Relaxed structures from a DFT study of Ru(Me-amd)2(CO)2 adsorbed on Ru(0001)

They can include metastable forms and reference structures, such as a clean host or a free molecule. Learned potentials proposed many of the starting structures, and made any amorphous part.

A slab (C10H18N4O2Ru101), relaxed in rev-vdW-DF2 with the first 50 atoms held:
135
Lattice="13.5531 0 0 -6.7765 11.7373 0 0 0 27.5" pbc="T T F"
Ru 0 1.565 6
Ru 2.711 1.565 6
Ru 5.421 1.565 6
Ru 8.132 1.565 6
Ru 10.842 1.565 6
Ru -1.355 3.912 6
Ru 1.355 3.912 6
Ru 4.066 3.912 6
Ru 6.777 3.912 6
Ru 9.487 3.912 6
Ru -2.711 6.26 6
Ru 0 6.26 6
Ru 2.711 6.26 6
Ru 5.421 6.26 6
Ru 8.132 6.26 6
Ru -4.066 8.607 6
Ru -1.355 8.607 6
Ru 1.355 8.607 6
Ru 4.066 8.607 6
Ru 6.776 8.607 6
Ru -5.421 10.955 6
Ru -2.711 10.955 6
Ru 0 10.955 6
Ru 2.711 10.955 6
Ru 5.421 10.955 6
Ru 1.355 0.782 8.138
Ru 4.066 0.782 8.138
Ru 6.777 0.782 8.138
Ru 9.487 0.782 8.138
Ru 12.198 0.782 8.138
Ru 0 3.13 8.138
Ru 2.711 3.13 8.138
Ru 5.421 3.13 8.138
Ru 8.132 3.13 8.138
Ru 10.843 3.13 8.138
Ru -1.355 5.477 8.138
Ru 1.355 5.477 8.138
Ru 4.066 5.477 8.138
Ru 6.777 5.477 8.138
Ru 9.487 5.477 8.138
Ru -2.711 7.825 8.138
Ru 0 7.825 8.138
Ru 2.711 7.825 8.138
Ru 5.421 7.825 8.138
Ru 8.132 7.825 8.138
Ru -4.066 10.172 8.138
Ru -1.355 10.172 8.138
Ru 1.355 10.172 8.138
Ru 4.066 10.172 8.138
Ru 6.777 10.172 8.138
Ru -0.002 1.568 10.267
Ru 2.706 1.567 10.28
Ru 5.421 1.561 10.273
Ru 8.135 1.56 10.277
Ru 10.842 1.568 10.277
Ru -1.361 3.915 10.273
Ru 1.352 3.911 10.266
Ru 4.06 3.906 10.273
Ru 6.776 3.9 10.257
Ru 9.487 3.924 10.277
Ru -2.719 6.261 10.272
Ru -0.004 6.258 10.277
Ru 2.699 6.262 10.274
Ru 5.434 6.274 10.276
Ru 8.128 6.252 10.258
Ru -4.05 8.611 10.252
Ru -1.351 8.607 10.274
Ru 1.359 8.61 10.276
Ru 4.089 8.595 10.303
Ru 6.771 8.595 10.268
Ru -5.425 10.961 10.272
Ru -2.708 10.957 10.274
Ru -0.002 10.956 10.269
Ru 2.71 10.952 10.276
Ru 5.411 10.961 10.276
Ru 1.366 0.804 12.331
Ru 4.065 0.782 12.339
Ru 6.776 0.781 12.341
Ru 9.49 0.775 12.339
Ru 12.179 0.813 12.332
Ru -0.003 3.133 12.346
Ru 2.696 3.107 12.331
Ru 5.426 3.084 12.326
Ru 8.126 3.103 12.327
Ru 10.853 3.118 12.332
Ru -1.35 5.479 12.333
Ru 1.307 5.478 12.332
Ru -2.699 7.849 12.328
Ru 0.007 7.828 12.339
Ru 2.675 7.849 12.341
Ru -4.023 10.195 12.321
Ru -1.353 10.167 12.341
Ru 1.355 10.173 12.34
Ru 4.033 10.189 12.344
Ru 3.989 5.443 12.351
Ru 6.762 5.421 12.385
Ru 9.462 5.503 12.432
Ru 8.189 7.839 12.375
Ru 6.77 10.243 12.354
Ru 5.413 7.831 12.548
C 5.331 6.133 13.875
C 7.029 8.665 13.865
O 4.337 5.623 14.469
N 9.034 5.587 14.53
O 7.037 9.781 14.457
H 8.423 3.566 14.714
Ru 7.104 6.79 14.694
H 10.14 3.853 15.098
H 6.217 3.638 15.25
C 9.122 4.272 15.197
H -1.921 5.643 15.178
C 9.697 6.56 15.324
H -1.881 7.386 15.511
H 4.199 8.592 15.531
C -2.42 6.452 15.73
N 8.852 7.456 15.703
H -4.157 9.473 15.743
H 5.53 9.601 16.143
N 5.9 7.539 16.206
C 6.176 4.033 16.282
H 8.858 4.359 16.264
N 6.51 5.447 16.269
C 4.991 8.66 16.302
C -4.376 8.651 16.446
H 5.159 3.844 16.652
H -2.34 6.252 16.812
C 5.681 6.354 16.783
H 6.892 3.45 16.884
H 8.305 8.943 17.046
H -3.507 8.498 17.104
H 3.648 5.933 17.294
H 4.511 8.684 17.292
C 4.616 6.085 17.799
H 4.851 5.187 18.383
H 4.509 6.931 18.49

A slab (C10H18N4O2Ru101), relaxed in rev-vdW-DF2 with the first 50 atoms held:
135
Lattice="13.5531 0 0 -6.7765 11.7373 0 0 0 27.5" pbc="T T F"
Ru 0 1.565 6
Ru 2.711 1.565 6
Ru 5.421 1.565 6
Ru 8.132 1.565 6
Ru 10.842 1.565 6
Ru -1.355 3.912 6
Ru 1.355 3.912 6
Ru 4.066 3.912 6
Ru 6.777 3.912 6
Ru 9.487 3.912 6
Ru -2.711 6.26 6
Ru 0 6.26 6
Ru 2.711 6.26 6
Ru 5.421 6.26 6
Ru 8.132 6.26 6
Ru -4.066 8.607 6
Ru -1.355 8.607 6
Ru 1.355 8.607 6
Ru 4.066 8.607 6
Ru 6.776 8.607 6
Ru -5.421 10.955 6
Ru -2.711 10.955 6
Ru 0 10.955 6
Ru 2.711 10.955 6
Ru 5.421 10.955 6
Ru 1.355 0.782 8.138
Ru 4.066 0.782 8.138
Ru 6.777 0.782 8.138
Ru 9.487 0.782 8.138
Ru 12.198 0.782 8.138
Ru 0 3.13 8.138
Ru 2.711 3.13 8.138
Ru 5.421 3.13 8.138
Ru 8.132 3.13 8.138
Ru 10.843 3.13 8.138
Ru -1.355 5.477 8.138
Ru 1.355 5.477 8.138
Ru 4.066 5.477 8.138
Ru 6.777 5.477 8.138
Ru 9.487 5.477 8.138
Ru -2.711 7.825 8.138
Ru 0 7.825 8.138
Ru 2.711 7.825 8.138
Ru 5.421 7.825 8.138
Ru 8.132 7.825 8.138
Ru -4.066 10.172 8.138
Ru -1.355 10.172 8.138
Ru 1.355 10.172 8.138
Ru 4.066 10.172 8.138
Ru 6.777 10.172 8.138
Ru -0.004 1.571 10.281
Ru 2.704 1.574 10.281
Ru 5.421 1.555 10.26
Ru 8.137 1.567 10.262
Ru 10.841 1.567 10.276
Ru -1.358 3.914 10.273
Ru 1.35 3.915 10.252
Ru 4.06 3.908 10.273
Ru 6.785 3.913 10.264
Ru 9.491 3.915 10.279
Ru -2.712 6.261 10.272
Ru -0.007 6.26 10.28
Ru 2.71 6.257 10.276
Ru 5.423 6.261 10.271
Ru 8.13 6.26 10.28
Ru -4.067 8.604 10.273
Ru -1.35 8.616 10.273
Ru 1.356 8.607 10.279
Ru 4.071 8.609 10.267
Ru 6.774 8.609 10.274
Ru -5.428 10.95 10.268
Ru 5.42 10.949 10.273
Ru -2.703 10.954 10.278
Ru 0 10.96 10.269
Ru 2.715 10.952 10.277
Ru 1.293 0.777 12.331
Ru 9.516 0.801 12.329
Ru 12.187 0.777 12.338
Ru -0.002 3.135 12.332
Ru 8.158 3.144 12.331
Ru 10.846 3.125 12.343
Ru -1.362 5.477 12.341
Ru 1.358 5.482 12.334
Ru 4.046 5.516 12.327
Ru 6.794 5.488 12.329
Ru 9.494 5.479 12.342
Ru -2.704 7.83 12.338
Ru 0.014 7.772 12.335
Ru 2.73 7.809 12.333
Ru 5.425 7.82 12.343
Ru 8.124 7.825 12.34
Ru -4.072 10.118 12.329
Ru 4.079 10.166 12.337
Ru 6.767 10.169 12.34
Ru 3.99 0.764 12.406
Ru 6.791 0.831 12.4
Ru 2.734 3.14 12.425
Ru 5.419 3.128 12.358
Ru 1.389 10.139 12.364
Ru -1.417 10.169 12.414
C -0.223 11.161 13.855
N 3.596 1.16 14.416
C 3.594 2.622 14.403
N 5.045 2.918 14.409
O 0.702 10.421 14.352
H 1.506 0.79 14.663
H 5.034 5.004 14.839
Ru 5.629 0.945 15.014
H -4.172 11.143 14.986
C 2.496 0.494 15.094
H 6.579 4.158 15.11
H -2.123 9.34 15.064
C 5.488 4.063 15.209
H 1.689 3.064 15.327
H 2.838 4.401 15.376
C 2.75 3.311 15.461
C 7.367 1.274 15.621
H -0.659 9.108 16.037
C -1.658 9.571 16.041
O 8.387 1.555 16.094
H 2.474 0.757 16.167
N -1.572 11 16.215
H 5.228 3.949 16.27
H 3.061 2.997 16.474
H -2.269 9.102 16.827
N 4.979 1.262 17.051
C -1.842 11.681 17.311
H 6.326 2.624 17.952
C 5.306 2.223 18.084
H 4.609 3.076 18.078
H -2.635 10.109 18.547
C -2.154 11.088 18.654
H 5.264 1.768 19.086
H 3.952 0.004 19.226
H -1.232 10.941 19.239

A slab (C10H18N4O2Ru101), relaxed in rev-vdW-DF2 with the first 50 atoms held:
135
Lattice="13.5531 0 0 -6.7765 11.7373 0 0 0 27.5" pbc="T T F"
Ru 0 1.565 6
Ru 2.711 1.565 6
Ru 5.421 1.565 6
Ru 8.132 1.565 6
Ru 10.842 1.565 6
Ru -1.355 3.912 6
Ru 1.355 3.912 6
Ru 4.066 3.912 6
Ru 6.777 3.912 6
Ru 9.487 3.912 6
Ru -2.711 6.26 6
Ru 0 6.26 6
Ru 2.711 6.26 6
Ru 5.421 6.26 6
Ru 8.132 6.26 6
Ru -4.066 8.607 6
Ru -1.355 8.607 6
Ru 1.355 8.607 6
Ru 4.066 8.607 6
Ru 6.776 8.607 6
Ru -5.421 10.955 6
Ru -2.711 10.955 6
Ru 0 10.955 6
Ru 2.711 10.955 6
Ru 5.421 10.955 6
Ru 1.355 0.782 8.138
Ru 4.066 0.782 8.138
Ru 6.777 0.782 8.138
Ru 9.487 0.782 8.138
Ru 12.198 0.782 8.138
Ru 0 3.13 8.138
Ru 2.711 3.13 8.138
Ru 5.421 3.13 8.138
Ru 8.132 3.13 8.138
Ru 10.843 3.13 8.138
Ru -1.355 5.477 8.138
Ru 1.355 5.477 8.138
Ru 4.066 5.477 8.138
Ru 6.777 5.477 8.138
Ru 9.487 5.477 8.138
Ru -2.711 7.825 8.138
Ru 0 7.825 8.138
Ru 2.711 7.825 8.138
Ru 5.421 7.825 8.138
Ru 8.132 7.825 8.138
Ru -4.066 10.172 8.138
Ru -1.355 10.172 8.138
Ru 1.355 10.172 8.138
Ru 4.066 10.172 8.138
Ru 6.777 10.172 8.138
Ru 2.708 1.555 10.24
Ru -0.004 1.577 10.266
Ru 5.419 1.579 10.269
Ru 8.135 1.563 10.275
Ru 10.84 1.565 10.279
Ru -1.358 3.918 10.28
Ru 1.355 3.911 10.267
Ru 4.059 3.907 10.273
Ru 6.774 3.919 10.277
Ru 9.489 3.915 10.27
Ru -2.715 6.261 10.274
Ru -0.002 6.262 10.279
Ru 2.711 6.262 10.275
Ru 5.42 6.266 10.284
Ru 8.132 6.256 10.278
Ru -4.066 8.609 10.254
Ru -1.36 8.605 10.281
Ru 1.359 8.61 10.274
Ru 4.063 8.611 10.269
Ru 6.777 8.606 10.282
Ru -5.418 10.957 10.278
Ru -2.715 10.952 10.278
Ru 0.005 10.954 10.266
Ru 2.709 10.955 10.273
Ru 5.415 10.958 10.268
Ru 6.814 0.795 12.324
Ru 9.488 0.781 12.344
Ru 12.169 0.796 12.327
Ru 5.482 3.123 12.335
Ru 8.136 3.132 12.337
Ru 10.842 3.134 12.34
Ru -0.037 3.155 12.337
Ru -1.361 5.489 12.344
Ru 1.314 5.499 12.325
Ru 6.8 5.495 12.337
Ru 9.484 5.478 12.341
Ru -2.713 7.826 12.336
Ru 0.003 7.821 12.339
Ru 2.704 7.845 12.338
Ru 5.423 7.842 12.336
Ru 8.132 7.83 12.336
Ru -1.321 10.138 12.33
Ru 6.747 10.14 12.328
Ru 1.36 10.169 12.341
Ru 4.066 10.172 12.343
Ru 1.339 0.782 12.367
Ru 4.104 0.752 12.376
Ru 2.692 3.128 12.443
Ru 4.073 5.498 12.371
Ru -4.082 10.203 12.425
C 3.275 3.822 14.145
N 3.89 0.361 14.43
N 1.616 0.498 14.426
C -4.073 11.234 14.398
O 3.734 4.897 14.537
H -1.402 10.583 14.673
H 6.73 10.942 14.762
H 5.905 0.524 14.99
H -0.336 0.943 15.043
H 6.061 3.127 15.022
C -1.714 11.563 15.109
C 0.404 0.138 15.163
Ru 2.828 2.088 15.164
H -3.317 9.414 15.293
H -5.072 9.567 15.355
C -4.135 10.13 15.442
C 1.511 3.198 15.873
C 5.725 3.349 16.056
H 5.624 4.442 16.13
H -1.909 11.399 16.183
H -6.172 11.726 16.235
N 4.475 2.678 16.317
O 0.661 3.8 16.384
H -4.053 10.55 16.461
H 6.52 3.01 16.738
N 3.037 1.267 17.137
C 4.15 1.978 17.388
H -5.085 11.639 18.023
C 2.11 0.906 18.189
H 1.265 1.615 18.253
H 5.935 2.269 18.551
C 4.891 1.968 18.692
H 4.874 0.969 19.147
H 2.61 0.895 19.17
H 4.435 2.676 19.401
